Relaxed structures from a DFT study of an N vacancy near the interface of Al2O3 on Al0.25Ga0.75N(0001)

They can include metastable forms and reference structures, such as a clean host or a free molecule. Learned potentials proposed many of the starting structures, and made any amorphous part.

A periodic cell (Al71Ga56H4N74O79, charge +2, net moment 1 μB), relaxed in r2SCAN:
284
Lattice="11.4785 0 0 -0.4415 11.47 0 -0.3357 -0.4538 23.5157" pbc="T T T"
N 3.49 0.887 0.024
N 5.58 3.179 0.047
N 2.529 4 0.129
N 10.944 4.797 0.109
N 7.841 5.496 0.071
N 0.799 10.089 0.063
N 0.356 1.684 0.206
N 8.72 2.4 0.15
N 4.711 6.291 0.203
N 6.92 8.593 0.188
N 6.537 0.163 0.314
N 1.732 7.082 0.277
N 10.037 7.844 0.331
N 3.947 9.327 0.253
N 9.112 10.922 0.332
Al 5.181 1.458 0.709
Ga 2.184 2.179 0.706
Ga 10.468 3.012 0.73
Ga 7.349 3.721 0.675
Ga 2.563 10.616 0.74
Ga 4.328 4.467 0.75
Ga 1.212 5.259 0.785
Ga 9.566 6.001 0.799
Ga 6.539 6.765 0.771
Al 3.485 7.573 0.834
Ga 0.35 8.351 0.842
Al 5.664 9.836 0.85
Ga 10.953 11.333 0.79
Al 8.283 0.721 0.872
Ga 8.663 9.092 0.893
N 5.178 1.392 2.666
N 2.151 2.169 2.722
N 10.507 2.973 2.701
N 7.398 3.727 2.69
N 4.32 4.494 2.726
N 6.522 6.8 2.736
N 3.394 7.557 2.731
N 5.657 9.893 2.745
N 2.548 10.658 2.715
N 10.944 11.366 2.748
N 8.24 0.684 2.76
N 1.231 5.308 2.755
N 9.609 6.013 2.764
N 0.389 8.307 2.793
N 8.721 9.091 2.817
Al 6.505 0.18 3.326
Al 3.461 0.912 3.278
Ga 0.339 1.692 3.298
Ga 8.727 2.476 3.342
Ga 5.642 3.194 3.299
Ga 2.551 4.002 3.285
Ga 7.829 5.504 3.345
Ga 4.755 6.291 3.335
Ga 3.87 9.358 3.33
Ga 10.942 4.749 3.366
Al 1.678 7.05 3.362
Ga 10.064 7.805 3.368
Ga 6.949 8.579 3.392
Ga 0.805 10.11 3.38
Ga 9.156 10.888 3.378
N 6.521 0.178 5.238
N 3.426 0.876 5.232
N 0.308 1.716 5.317
N 8.788 2.474 5.317
N 5.646 3.213 5.274
N 2.551 3.992 5.295
N 10.927 4.701 5.342
N 7.811 5.544 5.31
N 4.795 6.317 5.306
N 1.663 7.033 5.271
N 10.033 7.836 5.33
N 3.837 9.385 5.296
N 0.823 10.127 5.341
N 9.173 10.84 5.346
N 6.987 8.564 5.352
Ga 2.115 2.185 5.623
Ga 11.384 -0.099 5.946
Ga 8.285 0.679 5.912
Ga 5.195 1.434 5.878
Al 10.499 2.963 5.94
Ga 7.419 3.738 5.902
Ga 4.342 4.516 5.864
Ga 1.207 5.264 5.93
Ga 9.601 6.027 5.911
Al 6.534 6.81 5.895
Ga 3.428 7.579 5.899
Ga 0.339 8.323 5.922
Al 8.731 9.081 5.915
Ga 5.633 9.864 5.901
Al 2.547 10.615 5.905
N 5.151 1.459 7.839
N 4.289 4.509 7.815
N 6.541 6.813 7.789
N 8.749 9.088 7.818
N 2.554 10.607 7.818
N -0.063 -0.063 7.918
N 8.281 0.708 7.883
N 10.494 2.903 7.865
N 7.43 3.706 7.864
N 1.24 5.221 7.917
N 9.619 6.007 7.861
N 3.426 7.621 7.861
N 0.339 8.319 7.879
N 5.579 9.879 7.857
Ga 5.635 3.245 8.448
Ga 4.782 6.334 8.416
Ga 6.96 8.619 8.442
Ga 6.511 0.18 8.507
Al 8.709 2.455 8.469
Al 2.639 4.19 8.544
Ga 10.893 4.728 8.529
Ga 7.84 5.53 8.472
Ga 1.671 7.084 8.513
Ga 10.051 7.788 8.512
Al 3.864 9.362 8.472
Ga 9.156 10.851 8.505
Ga 3.505 0.816 8.561
Ga 0.797 10.082 8.555
Al 0.073 1.605 8.666
N 8.772 2.466 10.348
N 4.762 6.281 10.33
N 5.598 3.275 10.374
N 2.646 3.984 10.388
N 7.806 5.54 10.418
N 6.93 8.704 10.372
N 3.846 9.42 10.362
N 9.206 10.883 10.447
N 6.446 0.211 10.461
N 3.351 0.9 10.476
N 0.28 1.684 10.522
N 10.867 4.699 10.488
N 1.689 7.032 10.476
N 10.056 7.76 10.455
N 0.84 10.043 10.507
Ga 7.402 3.724 10.932
Ga 1.211 5.22 10.918
Al 4.401 4.571 11.011
Ga 6.501 6.871 10.973
Ga 3.492 7.601 10.988
Ga 8.736 9.101 11.02
Al 5.588 9.909 11.003
Ga 8.269 0.683 11.08
Ga 5.132 1.528 11.057
Ga 2.07 2.236 11.089
Al 10.43 2.952 11.09
Al 2.54 10.583 11.13
Ga 9.526 6.02 11.196
Ga 0.328 8.25 11.168
Ga -0.522 11.249 11.23
H 8.298 0.665 12.61
O 7.327 3.354 12.749
O 1.185 4.999 12.728
O 6.603 7.354 12.728
O 5.328 9.917 12.735
O 4.712 2.036 12.843
O 4.75 4.772 12.755
O 3.879 7.484 12.779
O 9.073 8.951 12.83
O 10.392 2.983 12.89
O 2.587 10.787 12.904
O 1.86 2.437 12.979
O 9.001 6.1 13.015
O 0.24 7.865 13.05
O -0.247 10.714 13.004
Al 5.686 3.386 13.648
Al 8.159 7.641 13.579
Al 0.491 3.596 13.701
Al 5.329 8.303 13.715
Al 8.736 2.848 13.781
Al 3.999 6.042 13.813
Al 0.849 6.377 13.811
Al 4.16 10.746 13.851
Al 3.299 2.176 14.005
Al 10.572 9.17 13.988
Al 1.138 11.15 14.21
O 8.689 1.265 14.62
O -0.354 5.312 14.58
O 2.421 6.173 14.66
O 5.546 0.418 14.818
O 4.151 3.542 14.843
Al 9.343 5.695 14.814
O 6.973 8.566 14.762
O 5.114 6.783 14.92
O 4.245 9.312 14.874
O 3.098 0.68 14.987
O 9.629 7.596 14.983
O 0.44 0.8 15.068
O 6.708 2.913 15.081
O 9.035 3.947 15.072
O 0.745 9.634 15.123
O 9.474 10.19 15.131
Al 10.167 0.444 15.274
O 0.891 3.35 15.414
Al 7.05 1.081 15.452
O 7.532 5.855 15.515
Al 8.001 9.55 15.866
Al 6.52 7.235 16.025
Al 7.501 4.144 16.194
Al -0.102 4.745 16.344
Al 4.519 0.763 16.368
Al 2.367 6.367 16.431
O 7.264 11.017 16.428
Al 0.558 1.931 16.567
Al 4.345 3.873 16.593
Al 4.039 9.04 16.57
O 2.526 8.112 16.74
O 10.309 1.295 16.787
O 9.757 5.689 16.81
O 0.733 6.181 16.832
Al 0.994 9.111 16.783
Al 9.663 7.472 16.92
O 6.152 1.355 17.046
O 7.997 8.16 16.98
O 3.808 2.274 17.123
O 5.928 4.433 17.222
O 5.318 7.952 17.228
O 3.259 5.119 17.297
O 10.807 8.789 17.305
O 3.956 10.672 17.305
O -0.196 3.42 17.558
O 8.488 3.712 17.677
Al 7.156 0.305 17.953
O 1.519 1.329 18.001
Al 9.607 2.393 17.963
O 1.57 9.811 18.368
Al 9.078 5.253 18.567
O 8.484 1.119 18.665
Al 3.256 2.234 18.805
O 9.728 7.108 18.861
Al 5.886 4.55 19.048
Al 5.068 7.585 18.95
Al 10.277 9.223 18.977
Al 1.521 -0.081 19.108
O 5.898 10.714 19.101
O 2.104 3.594 19.222
Al 2.92 5.225 19.25
O 8.679 10.025 19.212
Al 4.084 10.575 19.225
O -0.632 10.932 19.186
Al 0.279 3.363 19.345
O 4.644 5.921 19.311
O 1.677 6.565 19.347
O 3.744 8.735 19.271
O 3.397 0.532 19.481
O 10.558 2.067 19.487
O 4.785 3.191 19.521
O 10.64 4.841 19.515
Al 1.944 8.369 19.526
Al 9.846 0.397 19.57
O 7.521 5.13 19.575
Al -0.184 6.579 19.703
Al 7.105 9.608 19.727
O 6.499 8.012 19.808
O 0.114 8.435 19.956
O 1.579 -0.343 21.028
O 6.701 1.98 21.223
O 0.541 3.519 21.23
O 3.031 5.046 21.181
O 3.982 10.533 21.201
O 9.292 0.528 21.298
O 2.043 8.582 21.349
O 3.404 2.207 21.441
Al 5.218 2.849 21.396
O 5.785 4.67 21.424
Al 3.18 0.379 21.542
O 8.921 3.764 21.472
Al 7.581 5.046 21.504
O 10.818 6.293 21.467
O 7.226 9.677 21.501
O 8.014 6.839 21.61
O 4.821 7.557 21.6
O 10.015 9.196 21.627
Al 0.467 9.515 21.62
Al 2.234 3.556 21.75
Al 10.582 4.466 21.694
Al 6.621 7.991 21.749
Al 8.323 2.034 21.76
Al 4.464 5.812 21.843
Al 3.667 8.919 21.896
Al 9.622 7.46 22.015
Al 8.74 10.394 22.023
H 0.018 1.208 22.699
H 6.233 -0.312 22.803
H 1.361 6.653 22.771

A periodic cell (Al71Ga56H4N74O79, charge +3), relaxed in r2SCAN:
284
Lattice="11.4785 0 0 -0.4415 11.47 0 -0.3357 -0.4538 23.5157" pbc="T T T"
N 3.489 0.885 0.032
N 5.581 3.175 0.045
N 8.717 2.397 0.146
N 2.528 3.996 0.136
N 10.94 4.796 0.101
N 7.839 5.493 0.07
N 0.798 10.085 0.059
N 0.356 1.682 0.215
N 4.712 6.289 0.198
N 6.919 8.59 0.186
N 3.947 9.323 0.249
N 6.538 0.159 0.309
N 1.732 7.081 0.271
N 10.036 7.842 0.33
N 9.111 10.918 0.329
Al 5.186 1.455 0.699
Ga 2.185 2.176 0.703
Ga 10.462 3.014 0.716
Ga 7.349 3.719 0.667
Ga 4.333 4.467 0.738
Ga 2.562 10.607 0.73
Ga 1.206 5.261 0.769
Ga 9.564 6 0.791
Ga 6.538 6.763 0.763
Al 3.485 7.569 0.826
Ga 0.349 8.348 0.835
Al 5.664 9.833 0.842
Ga 10.95 11.324 0.778
Al 8.283 0.718 0.865
Ga 8.662 9.089 0.886
N 5.186 1.389 2.659
N 10.497 2.977 2.692
N 7.395 3.726 2.688
N 4.326 4.495 2.718
N 1.223 5.314 2.745
N 6.523 6.797 2.732
N 3.393 7.552 2.727
N 5.656 9.889 2.742
N 2.547 10.647 2.708
N 10.94 11.356 2.74
N 8.242 0.681 2.758
N 2.149 2.167 2.761
N 9.608 6.011 2.761
N 0.387 8.306 2.79
N 8.72 9.086 2.815
Al 6.509 0.174 3.318
Al 3.478 0.891 3.251
Ga 0.306 1.682 3.265
Ga 8.721 2.475 3.334
Ga 5.642 3.19 3.288
Ga 2.555 4.029 3.253
Ga 7.829 5.502 3.336
Ga 4.758 6.291 3.324
Ga 3.872 9.35 3.321
Ga 10.938 4.749 3.357
Al 1.675 7.052 3.353
Ga 10.063 7.802 3.359
Ga 6.949 8.576 3.381
Ga 0.804 10.106 3.371
Ga 9.154 10.881 3.369
N 6.523 0.173 5.235
N 3.435 0.863 5.218
N 0.297 1.712 5.304
N 8.785 2.472 5.315
N 5.642 3.208 5.27
N 2.551 4.001 5.283
N 10.927 4.696 5.34
N 7.812 5.541 5.306
N 4.797 6.313 5.301
N 1.66 7.032 5.267
N 10.033 7.83 5.326
N 6.987 8.561 5.346
N 3.838 9.378 5.293
N 0.824 10.127 5.34
N 9.175 10.836 5.343
Ga 2.11 2.184 5.393
Ga 4.342 4.513 5.848
Ga 11.385 -0.1 5.935
Ga 8.288 0.676 5.897
Ga 5.196 1.429 5.862
Al 10.497 2.961 5.932
Ga 7.416 3.737 5.891
Ga 1.203 5.263 5.916
Ga 9.601 6.023 5.904
Al 6.537 6.807 5.882
Ga 3.428 7.571 5.884
Ga 0.335 8.322 5.912
Al 8.731 9.075 5.902
Ga 5.635 9.857 5.889
Al 2.549 10.608 5.892
N 5.158 1.455 7.833
N 4.298 4.509 7.805
N 6.551 6.814 7.781
N 8.747 9.076 7.809
N 2.557 10.583 7.815
N -0.06 -0.063 7.915
N 8.292 0.706 7.878
N 10.481 2.903 7.866
N 7.415 3.709 7.859
N 1.228 5.232 7.911
N 9.62 6.001 7.859
N 3.424 7.599 7.854
N 0.331 8.33 7.874
N 5.578 9.874 7.853
Ga 4.809 6.345 8.411
Ga 6.962 8.614 8.44
Ga 6.542 0.166 8.505
Al 8.681 2.466 8.463
Ga 5.63 3.245 8.455
Ga 10.886 4.726 8.539
Ga 7.842 5.529 8.471
Ga 1.655 7.11 8.513
Ga 10.048 7.78 8.513
Al 3.874 9.321 8.466
Ga 9.145 10.822 8.498
Ga 3.674 0.649 8.642
Al 2.684 4.39 8.607
Ga 0.79 10.082 8.566
Al -0.115 1.552 8.74
N 8.775 2.46 10.343
N 4.759 6.274 10.326
N 5.597 3.271 10.377
N 2.643 3.986 10.389
N 7.803 5.538 10.417
N 6.928 8.702 10.369
N 3.843 9.416 10.356
N 9.208 10.88 10.44
N 6.442 0.208 10.457
N 3.352 0.892 10.485
N 0.27 1.682 10.538
N 10.861 4.698 10.496
N 1.687 7.03 10.473
N 10.054 7.757 10.454
N 0.837 10.038 10.513
Ga 7.404 3.724 10.938
Ga 1.193 5.226 10.94
Al 4.413 4.569 11.031
Ga 6.502 6.869 10.98
Ga 3.49 7.595 10.995
Ga 8.733 9.095 11.027
Al 5.587 9.904 11.009
Ga 8.27 0.678 11.085
Ga 5.146 1.531 11.085
Ga 2.063 2.235 11.094
Al 10.418 2.961 11.116
Ga 9.519 6.023 11.208
Ga 0.321 8.243 11.181
Al 2.533 10.562 11.152
Ga -0.527 11.232 11.254
H 8.296 0.644 12.612
O 7.322 3.341 12.746
O 1.192 4.999 12.739
O 6.604 7.36 12.729
O 5.32 9.921 12.736
O 4.704 2.039 12.849
O 4.758 4.774 12.764
O 3.881 7.482 12.779
O 9.075 8.947 12.831
O 10.383 2.984 12.904
O 2.583 10.777 12.912
O 1.858 2.438 12.973
O 8.997 6.095 13.019
O -0.248 10.705 13.014
O 0.242 7.856 13.053
Al 8.159 7.64 13.589
Al 5.685 3.383 13.663
Al 0.48 3.603 13.717
Al 5.333 8.307 13.726
Al 8.719 2.846 13.803
Al 4.002 6.045 13.823
Al 0.852 6.375 13.831
Al 4.155 10.748 13.864
Al 3.288 2.178 14.017
Al 10.569 9.159 14.009
Al 1.135 11.143 14.226
O 8.686 1.254 14.617
O -0.354 5.297 14.577
O 2.428 6.172 14.666
O 5.545 0.423 14.82
O 4.155 3.539 14.847
Al 9.344 5.692 14.825
O 6.976 8.568 14.765
O 5.12 6.787 14.921
O 4.248 9.312 14.881
O 3.097 0.672 14.985
O 9.636 7.593 14.982
O 0.439 0.797 15.072
O 6.723 2.91 15.079
O 9.037 3.945 15.084
O 0.74 9.623 15.127
O 9.471 10.187 15.137
Al 10.165 0.441 15.282
O 0.905 3.346 15.419
Al 7.053 1.073 15.46
O 7.533 5.855 15.514
Al 7.998 9.551 15.876
Al 6.523 7.235 16.033
Al 7.501 4.145 16.204
Al 4.523 0.763 16.377
Al -0.099 4.747 16.351
Al 2.371 6.37 16.438
O 7.261 11.018 16.436
Al 0.558 1.931 16.574
Al 4.341 3.872 16.601
Al 4.042 9.041 16.579
O 2.53 8.113 16.745
O 10.307 1.302 16.787
O 9.759 5.688 16.809
O 0.729 6.197 16.811
Al 0.993 9.103 16.79
Al 9.666 7.469 16.93
O 6.153 1.359 17.048
O 7.998 8.155 16.981
O 3.804 2.271 17.122
O 5.926 4.434 17.223
O 5.319 7.949 17.232
O 3.254 5.117 17.301
O 10.804 8.79 17.309
O 3.958 10.674 17.309
O -0.192 3.423 17.562
O 8.488 3.715 17.683
Al 7.153 0.31 17.962
O 1.52 1.329 18.005
Al 9.605 2.395 17.969
O 1.57 9.81 18.37
Al 9.077 5.253 18.574
O 8.484 1.122 18.67
Al 3.249 2.231 18.804
O 9.727 7.099 18.862
Al 5.068 7.582 18.955
Al 10.278 9.229 18.98
Al 1.522 -0.083 19.11
Al 5.884 4.549 19.052
O 5.897 10.715 19.106
O 2.104 3.592 19.228
O 8.679 10.026 19.214
Al 4.085 10.575 19.231
O -0.632 10.934 19.187
Al 0.281 3.359 19.349
Al 2.917 5.223 19.255
O 4.641 5.919 19.317
O 1.673 6.562 19.341
O 3.744 8.734 19.275
O 3.396 0.531 19.485
O 10.558 2.066 19.488
O 4.781 3.188 19.518
O 10.639 4.836 19.525
Al 1.944 8.366 19.525
Al 9.846 0.398 19.572
O 7.518 5.131 19.576
Al -0.184 6.579 19.706
Al 7.104 9.607 19.726
O 6.501 8.009 19.808
O 0.113 8.434 19.956
O 1.578 -0.346 21.031
O 6.696 1.97 21.22
O 0.539 3.512 21.235
O 3.025 5.045 21.184
O 3.981 10.533 21.205
O 9.293 0.527 21.299
O 2.042 8.578 21.349
O 3.404 2.204 21.446
Al 5.217 2.845 21.387
O 5.784 4.665 21.421
Al 3.179 0.378 21.538
O 8.915 3.761 21.47
Al 7.579 5.043 21.5
O 10.819 6.294 21.469
O 7.223 9.676 21.501
O 8.014 6.836 21.611
O 4.822 7.555 21.598
O 10.014 9.194 21.626
Al 0.465 9.511 21.616
Al 2.232 3.552 21.748
Al 10.578 4.465 21.68
Al 6.622 7.988 21.745
Al 8.319 2.031 21.753
Al 4.465 5.81 21.835
Al 3.668 8.915 21.89
Al 9.621 7.458 22.013
Al 8.738 10.392 22.019
H 0.026 1.209 22.706
H 6.237 -0.318 22.798
H 1.361 6.657 22.765

A periodic cell (Al71Ga56H4N74O79, charge +3), relaxed in HSE06:
284
Lattice="11.4785 0 0 -0.4415 11.47 0 -0.3357 -0.4538 23.5157" pbc="T T T"
N 3.488 0.887 0.036
N 5.58 3.179 0.053
N 2.528 3.997 0.136
N 10.941 4.797 0.106
N 7.838 5.495 0.076
N 0.799 10.087 0.063
N 0.359 1.684 0.226
N 8.719 2.399 0.153
N 4.711 6.292 0.202
N 6.919 8.593 0.19
N 3.945 9.326 0.249
N 6.538 0.16 0.316
N 1.732 7.084 0.278
N 10.036 7.845 0.332
N 9.112 10.921 0.328
Al 5.185 1.458 0.701
Ga 2.187 2.179 0.708
Ga 10.463 3.016 0.721
Ga 7.348 3.72 0.67
Ga 4.331 4.469 0.739
Ga 2.563 10.609 0.731
Ga 1.208 5.263 0.77
Ga 9.565 6.002 0.791
Ga 6.537 6.766 0.765
Al 3.485 7.572 0.83
Ga 0.349 8.35 0.838
Al 5.663 9.834 0.846
Ga 10.951 11.326 0.782
Al 8.283 0.718 0.868
Ga 8.662 9.093 0.886
N 5.186 1.391 2.662
N 10.496 2.98 2.696
N 7.395 3.728 2.691
N 4.326 4.498 2.719
N 1.223 5.315 2.746
N 6.523 6.8 2.734
N 3.394 7.555 2.731
N 5.655 9.889 2.745
N 2.546 10.648 2.708
N 10.939 11.357 2.742
N 8.244 0.682 2.761
N 2.149 2.17 2.772
N 9.608 6.013 2.761
N 0.386 8.31 2.793
N 8.72 9.088 2.815
Al 6.51 0.175 3.316
Al 3.48 0.889 3.252
Ga 0.301 1.683 3.267
Ga 8.72 2.477 3.334
Ga 5.641 3.193 3.288
Ga 2.557 4.037 3.256
Ga 7.829 5.505 3.336
Ga 4.759 6.293 3.325
Ga 3.871 9.354 3.321
Ga 10.937 4.752 3.358
Al 1.674 7.054 3.353
Ga 10.062 7.803 3.36
Ga 6.95 8.577 3.381
Ga 0.804 10.11 3.374
Ga 9.153 10.88 3.371
N 6.524 0.175 5.235
N 3.436 0.865 5.219
N 0.298 1.714 5.303
N 8.784 2.475 5.316
N 5.641 3.21 5.271
N 2.552 4.002 5.284
N 10.927 4.699 5.341
N 7.812 5.542 5.305
N 4.797 6.314 5.301
N 1.66 7.034 5.269
N 10.034 7.832 5.327
N 6.986 8.564 5.345
N 3.839 9.38 5.293
N 0.823 10.131 5.341
N 9.177 10.838 5.345
Ga 2.11 2.186 5.369
Ga 4.34 4.515 5.847
Ga 11.386 -0.094 5.937
Ga 8.29 0.678 5.895
Ga 5.196 1.43 5.86
Al 10.498 2.962 5.929
Ga 7.414 3.74 5.89
Ga 1.205 5.263 5.916
Ga 9.6 6.025 5.905
Al 6.537 6.809 5.881
Ga 3.428 7.573 5.882
Ga 0.336 8.326 5.911
Al 8.731 9.076 5.901
Ga 5.635 9.861 5.886
Al 2.549 10.61 5.89
N 5.159 1.455 7.832
N 4.296 4.512 7.805
N 6.551 6.816 7.78
N 8.747 9.078 7.808
N 5.578 9.878 7.85
N 2.557 10.585 7.813
N -0.06 -0.058 7.917
N 8.296 0.708 7.875
N 10.482 2.906 7.865
N 7.411 3.713 7.856
N 1.229 5.236 7.912
N 9.621 6.002 7.858
N 3.425 7.598 7.853
N 0.331 8.334 7.873
Ga 4.811 6.346 8.408
Ga 6.961 8.617 8.434
Ga 6.545 0.17 8.499
Al 8.679 2.471 8.453
Ga 5.627 3.246 8.453
Ga 10.887 4.727 8.537
Ga 7.843 5.531 8.468
Ga 1.654 7.115 8.51
Ga 10.049 7.782 8.508
Al 3.875 9.321 8.458
Ga 9.146 10.823 8.493
Ga 3.686 0.638 8.645
Al 2.688 4.41 8.613
Ga 0.791 10.086 8.564
Al -0.135 1.551 8.749
N 8.777 2.468 10.332
N 4.761 6.275 10.323
N 3.842 9.419 10.348
N 5.596 3.273 10.374
N 2.642 3.989 10.389
N 7.802 5.541 10.413
N 10.055 7.761 10.45
N 6.929 8.708 10.363
N 9.211 10.884 10.435
N 6.444 0.213 10.451
N 3.352 0.896 10.479
N 0.27 1.685 10.54
N 10.861 4.703 10.492
N 1.688 7.031 10.469
N 0.838 10.04 10.511
Ga 7.402 3.728 10.932
Ga 1.193 5.229 10.939
Al 4.414 4.57 11.031
Ga 6.503 6.876 10.976
Ga 3.492 7.598 10.986
Ga 8.735 9.099 11.022
Al 5.586 9.909 11.002
Ga 8.274 0.686 11.069
Ga 5.146 1.532 11.078
Ga 2.064 2.239 11.094
Al 10.417 2.968 11.113
Al 2.534 10.567 11.147
Ga 9.516 6.028 11.202
Ga 0.322 8.244 11.178
Ga -0.524 11.234 11.251
H 8.31 0.676 12.602
O 7.318 3.344 12.739
O 1.184 5 12.737
O 6.61 7.375 12.721
O 5.311 9.931 12.729
O 4.709 2.035 12.841
O 4.751 4.771 12.768
O 3.89 7.489 12.767
O 9.082 8.95 12.825
O 10.379 2.99 12.899
O 2.581 10.778 12.906
O 1.866 2.442 12.972
O 8.996 6.106 13.015
O 0.246 7.854 13.05
O -0.243 10.707 13.012
Al 8.164 7.648 13.584
Al 5.684 3.375 13.661
Al 0.472 3.607 13.713
Al 5.337 8.319 13.717
Al 8.708 2.848 13.803
Al 4.012 6.061 13.812
Al 0.854 6.374 13.831
Al 4.147 10.755 13.864
Al 3.298 2.165 14.009
Al 10.574 9.161 14.004
Al 1.135 11.136 14.225
O 8.695 1.255 14.613
O -0.357 5.301 14.572
O 2.438 6.172 14.655
O 5.551 0.424 14.817
Al 9.341 5.7 14.821
O 6.983 8.574 14.758
O 4.168 3.512 14.852
O 5.127 6.801 14.91
O 4.253 9.319 14.877
O 3.111 0.658 14.973
O 9.631 7.599 14.98
O 0.449 0.79 15.082
O 6.739 2.908 15.07
O 9.033 3.955 15.075
O 0.738 9.617 15.126
O 9.48 10.192 15.13
Al 10.173 0.444 15.279
O 0.882 3.344 15.414
Al 7.061 1.069 15.453
O 7.533 5.86 15.524
Al 8.012 9.55 15.865
Al 6.528 7.246 16.024
Al 7.508 4.148 16.201
Al -0.103 4.746 16.344
Al 4.537 0.757 16.374
Al 2.378 6.362 16.429
O 7.274 11.016 16.425
Al 0.557 1.934 16.577
Al 4.348 3.857 16.604
Al 4.044 9.038 16.573
O 2.534 8.108 16.736
O 10.312 1.31 16.781
O 9.763 5.688 16.804
O 0.737 6.193 16.791
Al 0.992 9.088 16.785
Al 9.661 7.466 16.93
O 6.165 1.349 17.039
O 8 8.163 16.975
O 3.812 2.258 17.128
O 5.931 4.418 17.224
O 5.32 7.948 17.229
O 3.259 5.107 17.295
O 10.803 8.783 17.311
O 3.963 10.669 17.308
O -0.187 3.428 17.565
O 8.496 3.717 17.68
Al 7.165 0.3 17.951
O 1.52 1.335 18.013
Al 9.611 2.396 17.967
O 1.563 9.802 18.364
Al 9.081 5.249 18.575
O 8.492 1.115 18.659
Al 3.246 2.227 18.805
O 9.727 7.087 18.856
Al 5.067 7.586 18.953
Al 10.288 9.237 18.979
Al 1.526 -0.086 19.108
Al 5.884 4.549 19.051
O 5.903 10.713 19.099
O 2.106 3.591 19.235
O 8.687 10.024 19.228
Al 4.088 10.572 19.227
O -0.63 10.939 19.188
Al 2.921 5.221 19.254
O 4.642 5.921 19.309
O 1.67 6.561 19.338
O 3.741 8.735 19.273
Al 0.282 3.36 19.351
O 3.395 0.525 19.483
O 10.556 2.07 19.487
O 4.778 3.194 19.521
O 10.64 4.835 19.528
Al 1.941 8.365 19.525
Al 9.847 0.402 19.575
O 7.519 5.123 19.578
Al -0.189 6.577 19.707
Al 7.108 9.609 19.732
O 6.494 8.018 19.813
O 0.109 8.431 19.958
O 1.581 -0.35 21.028
O 6.698 1.988 21.228
O 0.541 3.516 21.235
O 3.031 5.045 21.183
O 3.979 10.531 21.202
O 9.288 0.531 21.3
O 2.04 8.577 21.346
O 3.405 2.201 21.445
Al 5.215 2.852 21.389
O 5.783 4.67 21.425
Al 3.179 0.375 21.536
O 8.917 3.764 21.479
Al 7.578 5.043 21.503
O 10.811 6.293 21.468
O 7.227 9.675 21.504
O 8.01 6.838 21.614
O 4.82 7.555 21.601
O 10.018 9.196 21.634
Al 0.467 9.511 21.618
Al 2.235 3.552 21.744
Al 10.578 4.466 21.683
Al 6.619 7.99 21.748
Al 8.317 2.035 21.761
Al 4.464 5.812 21.84
Al 3.665 8.916 21.888
Al 9.618 7.46 22.015
Al 8.74 10.393 22.017
H 0.027 1.212 22.721
H 6.237 -0.32 22.807
H 1.366 6.663 22.774
